Relaxed structures: Fm-3m YB12(100) on Fm-3m Cu(100)

2 cells of YB12(100) on 9 of Cu(100), with [010] along [011]; the film is strained by +1.1% and +1.1% in the plane and −0.5% along its normal. The learned potential PET-MAD placed the film on the substrate, for up to three pairs of terminations. DFT then relaxed up to 6 Å on each side of the interface, with the rest of the substrate held and the rest of the film rigid, and the same atoms of each slab alone.

The interface (72 B, 63 Cu and 6 Y atoms), relaxed in r2SCAN+rVV10:
141
Lattice="7.5718 0 0 0 7.5718 0 0 0 35.84" pbc="T T F"
Cu 0 2.523 7.03
Cu 2.524 2.523 7.03
Cu 5.048 2.523 7.03
Cu 0 5.047 7.03
Cu 2.524 5.047 7.03
Cu 5.048 5.047 7.03
Cu 0 7.57 7.03
Cu 2.524 7.57 7.03
Cu 5.048 7.57 7.03
Cu 1.261 1.261 8.748
Cu 3.785 1.261 8.748
Cu 6.309 1.261 8.748
Cu 1.261 3.784 8.748
Cu 3.785 3.784 8.748
Cu 6.309 3.784 8.748
Cu 1.261 6.308 8.748
Cu 3.785 6.308 8.748
Cu 6.309 6.308 8.748
Cu 0.001 0.001 10.525
Cu 2.525 0.001 10.525
Cu 5.048 0.001 10.525
Cu 0.001 2.525 10.525
Cu 2.525 2.525 10.525
Cu 5.048 2.525 10.525
Cu 0.001 5.049 10.525
Cu 2.525 5.049 10.525
Cu 5.048 5.049 10.525
Cu 1.262 1.262 12.279
Cu 3.786 1.262 12.279
Cu 6.31 1.262 12.279
Cu 1.262 3.786 12.279
Cu 3.786 3.786 12.279
Cu 6.31 3.786 12.279
Cu 1.262 6.31 12.279
Cu 3.786 6.31 12.279
Cu 6.31 6.31 12.279
Cu 2.544 0 14.041
Cu 5.027 0 14.04
Cu 0 2.52 14.032
Cu 0 5.052 14.031
Cu 0 0.001 14.06
Cu 2.536 2.511 14.051
Cu 5.036 2.512 14.051
Cu 2.536 5.06 14.052
Cu 5.036 5.06 14.051
Cu 1.297 1.256 15.787
Cu 6.275 1.256 15.787
Cu 1.273 3.787 15.76
Cu 3.786 3.785 15.797
Cu 6.301 3.787 15.76
Cu 1.296 6.317 15.787
Cu 6.276 6.318 15.786
Cu 3.786 1.225 15.901
Cu 3.786 6.347 15.899
Cu 7.569 0.002 17.427
Cu 0.001 2.562 17.496
Cu 0.001 5.014 17.5
Cu 2.461 2.513 17.575
Cu 5.112 2.513 17.573
Cu 2.462 5.058 17.571
Cu 5.111 5.059 17.569
Cu 2.519 7.569 17.847
Cu 5.048 7.57 17.855
B 3.788 2.331 19.148
B 3.788 5.255 19.144
B 0.002 1.452 19.193
B 0.002 6.134 19.192
B 0.905 0.007 19.327
B 6.671 0.007 19.33
B 2.84 3.792 19.275
B 4.736 3.792 19.273
B 0.002 2.857 20.146
B 0.002 4.729 20.146
B 3.789 1.015 20.193
B 3.788 6.57 20.19
B 2.34 0.007 20.353
B 5.237 0.007 20.359
B 1.474 3.793 20.442
B 6.103 3.793 20.436
B 2.491 1.261 21.585
B 5.084 1.266 21.585
B 1.238 2.472 21.585
B 6.336 2.477 21.586
B 1.238 5.114 21.586
B 6.337 5.109 21.586
B 2.49 6.325 21.585
B 5.084 6.319 21.585
Y 0.002 0.007 21.702
Y 3.789 3.792 21.66
B 3.789 1.319 22.813
B 0.002 2.497 22.846
B 1.259 3.792 22.83
B 6.319 3.793 22.838
B 0.003 5.088 22.847
B 3.788 6.266 22.811
B 2.557 0.007 22.891
B 5.021 0.006 22.884
B 1.278 0.008 24.065
B 6.3 0.007 24.057
B 0.003 1.283 24.06
B 3.79 2.515 24.063
B 2.514 3.792 24.057
B 5.064 3.794 24.065
B 3.789 5.068 24.06
B 0.004 6.301 24.063
Y 3.79 0.007 25.335
B 1.288 1.299 25.303
B 6.288 1.29 25.303
B 2.502 2.511 25.305
B 5.075 2.504 25.303
Y 0.004 3.793 25.335
B 2.502 5.076 25.303
B 5.073 5.085 25.303
B 1.289 6.29 25.303
B 6.288 6.297 25.305
B 1.282 0.009 26.535
B 6.298 0.008 26.547
B 0.003 1.281 26.541
B 3.789 2.521 26.542
B 2.512 3.794 26.547
B 5.067 3.795 26.535
B 3.789 5.067 26.541
B 0.004 6.306 26.542
B 2.484 0.008 27.794
B 5.102 0.008 27.811
B 3.787 1.323 27.804
B 0.002 2.479 27.8
B 1.316 3.794 27.811
B 6.27 3.794 27.794
B 0.001 5.109 27.804
B 3.788 6.265 27.8
Y 0.002 0.007 28.899
B 2.472 1.313 28.909
B 5.102 1.333 28.904
B 1.315 2.467 28.9
B 6.262 2.488 28.909
Y 3.788 3.793 28.899
B 1.317 5.119 28.904
B 6.258 5.099 28.909
B 2.476 6.274 28.909
B 5.101 6.252 28.9

The strained slab of Fm-3m YB12(100) alone (72 B and 6 Y atoms), relaxed in r2SCAN+rVV10:
78
Lattice="7.5718 0 0 0 7.5718 0 0 0 23.04" pbc="T T F"
B 1.414 0.005 6.721
B 6.16 0.005 6.72
B 0.001 0.85 6.713
B 3.787 2.947 6.709
B 2.374 3.791 6.72
B 5.2 3.791 6.721
B 3.787 4.636 6.713
B 0.001 6.733 6.709
B 2.842 0.005 7.522
B 4.731 0.005 7.522
B 0.946 3.791 7.522
B 6.629 3.791 7.522
B 3.787 1.48 7.72
B 0.002 2.317 7.723
B 0.002 5.266 7.72
B 3.787 6.103 7.723
B 2.525 1.277 8.969
B 5.05 1.28 8.968
B 1.266 2.519 8.969
B 6.309 2.522 8.97
B 1.264 5.066 8.968
B 6.311 5.063 8.969
B 2.523 6.308 8.97
B 5.052 6.305 8.969
Y 0.003 0.005 9.187
Y 3.789 3.791 9.187
B 2.483 0.006 10.228
B 5.095 0.006 10.222
B 1.309 3.792 10.222
B 6.269 3.792 10.228
B 3.788 1.246 10.294
B 0.002 2.551 10.292
B 0.003 5.032 10.294
B 3.788 6.337 10.292
B 1.278 0.007 11.481
B 6.3 0.006 11.473
B 0.003 1.282 11.476
B 3.79 2.514 11.479
B 2.514 3.792 11.473
B 5.064 3.793 11.481
B 3.789 5.068 11.476
B 0.004 6.3 11.479
B 1.288 1.298 12.719
B 6.289 1.289 12.719
B 2.503 2.511 12.72
B 5.075 2.503 12.718
B 2.503 5.075 12.719
B 5.074 5.084 12.719
B 1.289 6.289 12.718
B 6.288 6.297 12.72
Y 3.79 0.006 12.751
Y 0.004 3.792 12.751
B 1.282 0.008 13.951
B 6.298 0.008 13.963
B 0.003 1.281 13.957
B 3.79 2.52 13.958
B 2.513 3.794 13.963
B 5.068 3.794 13.951
B 3.789 5.067 13.957
B 0.004 6.306 13.958
B 2.484 0.007 15.209
B 5.102 0.008 15.227
B 3.787 1.322 15.22
B 0.002 2.478 15.216
B 1.316 3.794 15.227
B 6.27 3.793 15.209
B 0.002 5.108 15.22
B 3.788 6.264 15.216
Y 0.002 0.007 16.315
B 2.472 1.312 16.325
B 5.103 1.332 16.319
B 1.315 2.466 16.316
B 6.263 2.488 16.325
Y 3.788 3.792 16.315
B 1.317 5.118 16.319
B 6.258 5.098 16.325
B 2.477 6.274 16.325
B 5.101 6.252 16.316

The interface (72 B, 63 Cu and 6 Y atoms), relaxed in r2SCAN+rVV10:
141
Lattice="7.5718 0 0 0 7.5718 0 0 0 35.84" pbc="T T F"
Cu 0 2.523 6.834
Cu 2.524 2.523 6.834
Cu 5.048 2.523 6.834
Cu 0 5.047 6.834
Cu 2.524 5.047 6.834
Cu 5.048 5.047 6.834
Cu 0 7.57 6.834
Cu 2.524 7.57 6.834
Cu 5.048 7.57 6.834
Cu 1.261 1.261 8.552
Cu 3.785 1.261 8.552
Cu 6.309 1.261 8.552
Cu 1.261 3.784 8.552
Cu 3.785 3.784 8.552
Cu 6.309 3.784 8.552
Cu 1.261 6.308 8.552
Cu 3.785 6.308 8.552
Cu 6.309 6.308 8.552
Cu 0.001 0.001 10.33
Cu 2.525 0.001 10.33
Cu 5.048 0.001 10.33
Cu 0.001 2.525 10.33
Cu 2.525 2.525 10.33
Cu 5.048 2.525 10.33
Cu 0.001 5.049 10.33
Cu 2.525 5.049 10.33
Cu 5.048 5.049 10.33
Cu 1.262 1.262 12.084
Cu 3.786 1.262 12.084
Cu 6.31 1.262 12.084
Cu 1.262 3.786 12.084
Cu 3.786 3.786 12.084
Cu 6.31 3.786 12.084
Cu 1.262 6.31 12.084
Cu 3.786 6.31 12.084
Cu 6.31 6.31 12.084
Cu 2.524 2.525 13.847
Cu 5.069 2.526 13.846
Cu 7.551 2.526 13.845
Cu 2.524 5.07 13.852
Cu 5.072 5.074 13.852
Cu 7.547 5.074 13.852
Cu 5.073 7.548 13.851
Cu 7.546 7.548 13.851
Cu 2.524 7.551 13.851
Cu 1.207 1.213 15.536
Cu 3.84 1.213 15.536
Cu 1.208 3.837 15.54
Cu 3.84 3.837 15.54
Cu 6.31 1.277 15.656
Cu 6.31 3.779 15.658
Cu 1.268 6.312 15.657
Cu 3.778 6.312 15.657
Cu 6.309 6.314 15.73
Cu 2.523 2.522 16.903
Cu 0.068 0.076 17.41
Cu 4.979 0.076 17.41
Cu 0.067 4.983 17.411
Cu 4.979 4.983 17.411
Cu 2.523 0.019 17.547
Cu 2.523 5.032 17.545
Cu 0.016 2.53 17.566
Cu 5.032 2.53 17.564
B 5.147 1.163 19.3
B 7.471 1.16 19.3
B 5.144 3.899 19.301
B 7.474 3.901 19.301
B 1.16 5.147 19.295
B 3.886 5.142 19.296
B 1.158 7.487 19.295
B 3.888 7.492 19.296
Y 2.524 2.532 19.428
Y 6.308 6.316 19.549
B 2.523 0.078 20.454
B 0.044 2.531 20.465
B 5.004 2.531 20.468
B 2.523 4.986 20.456
B 6.309 1.242 20.568
B 6.309 3.821 20.567
B 1.261 6.317 20.568
B 3.787 6.317 20.565
B 2.524 1.275 21.72
B 1.235 2.532 21.724
B 3.813 2.531 21.727
B 2.524 3.788 21.721
B 6.309 0.025 21.806
B 6.309 5.037 21.806
B 0.044 6.317 21.803
B 5.004 6.317 21.8
B 0.036 0.036 23.029
B 5.01 0.031 23.03
B 1.245 1.262 22.995
B 3.802 1.257 22.994
Y 6.309 2.531 22.981
B 1.244 3.801 22.995
B 3.801 3.806 22.994
B 0.037 5.027 23.028
B 5.01 5.032 23.03
Y 2.524 6.317 22.983
B 6.309 0.02 24.265
B 2.526 1.255 24.265
B 1.249 2.53 24.27
B 3.801 2.532 24.26
B 2.523 3.806 24.265
B 6.312 5.041 24.265
B 0.015 6.318 24.26
B 5.035 6.316 24.27
B 2.525 0.043 25.5
B 6.31 1.233 25.5
B 5.065 2.532 25.48
B 7.558 2.531 25.485
B 6.311 3.829 25.5
B 2.524 5.019 25.5
B 1.28 6.318 25.48
B 3.772 6.317 25.485
Y 2.526 2.529 26.561
Y 6.312 6.315 26.561
B 1.258 0.036 26.763
B 3.789 0.04 26.762
B 0.004 1.237 26.76
B 5.044 1.24 26.761
B 0.004 3.826 26.762
B 5.044 3.822 26.763
B 1.258 5.026 26.761
B 3.79 5.023 26.76
B 0.207 2.533 27.964
B 4.842 2.533 27.972
B 1.056 6.318 27.972
B 3.993 6.318 27.964
B 6.311 1.582 28.187
B 6.311 3.483 28.191
B 2.525 5.368 28.187
B 2.525 7.269 28.191
B 6.31 0.174 29.018
B 2.524 1.104 29.031
B 1.675 2.528 28.977
B 3.368 2.531 28.98
B 2.524 3.959 29.018
B 6.31 4.89 29.031
B 5.461 6.314 28.977
B 7.154 6.317 28.98

The strained slab of Fm-3m YB12(100) alone (72 B and 6 Y atoms), relaxed in r2SCAN+rVV10:
78
Lattice="7.5718 0 0 0 7.5718 0 0 0 23.04" pbc="T T F"
B 1.48 5.267 6.646
B 3.561 5.267 6.645
B 1.481 7.376 6.645
B 3.561 7.377 6.645
Y 2.521 2.536 6.749
Y 6.306 6.322 6.72
B 0.282 0.988 6.911
B 4.76 0.989 6.911
B 0.281 4.083 6.911
B 4.76 4.084 6.913
B 6.307 1.102 7.663
B 0.131 2.535 7.663
B 4.912 2.536 7.667
B 6.306 3.97 7.663
B 2.521 0.072 7.997
B 2.521 5 7.997
B 1.267 6.322 8.014
B 3.776 6.322 8.013
B 2.521 1.317 9.112
B 1.216 2.536 9.064
B 3.828 2.536 9.068
B 2.521 3.754 9.112
B 6.307 5.073 9.061
B 0.017 6.322 9.129
B 5.027 6.322 9.126
B 6.308 7.571 9.061
B 1.214 1.294 10.349
B 3.827 1.288 10.347
Y 6.306 2.535 10.297
B 1.214 3.777 10.348
B 3.827 3.784 10.347
B 5.047 0.043 10.353
B 7.566 0.049 10.352
B 5.047 5.028 10.354
B 7.567 5.023 10.352
Y 2.522 6.322 10.383
B 6.307 0.025 11.617
B 2.524 1.26 11.616
B 1.247 2.535 11.621
B 3.798 2.537 11.612
B 2.521 3.811 11.617
B 6.309 5.046 11.616
B 0.013 6.323 11.612
B 5.033 6.321 11.621
B 5.063 2.537 12.831
B 7.555 2.536 12.837
B 1.277 6.322 12.831
B 3.77 6.322 12.837
B 2.522 0.047 12.851
B 6.308 1.238 12.851
B 6.308 3.833 12.851
B 2.522 5.023 12.851
Y 2.524 2.534 13.912
Y 6.31 6.32 13.912
B 1.256 0.04 14.115
B 3.787 0.044 14.114
B 0.002 1.242 14.112
B 5.042 1.244 14.113
B 0.001 3.83 14.114
B 5.042 3.826 14.115
B 1.256 5.03 14.113
B 3.787 5.028 14.112
B 0.205 2.537 15.316
B 4.84 2.537 15.324
B 1.054 6.323 15.324
B 3.991 6.323 15.316
B 6.309 1.587 15.538
B 6.309 3.487 15.542
B 2.523 5.373 15.538
B 2.523 7.273 15.542
B 1.673 2.533 16.329
B 3.366 2.536 16.332
B 5.459 6.319 16.329
B 7.152 6.322 16.332
B 6.308 0.178 16.37
B 2.522 1.109 16.383
B 2.522 3.964 16.37
B 6.308 4.895 16.383
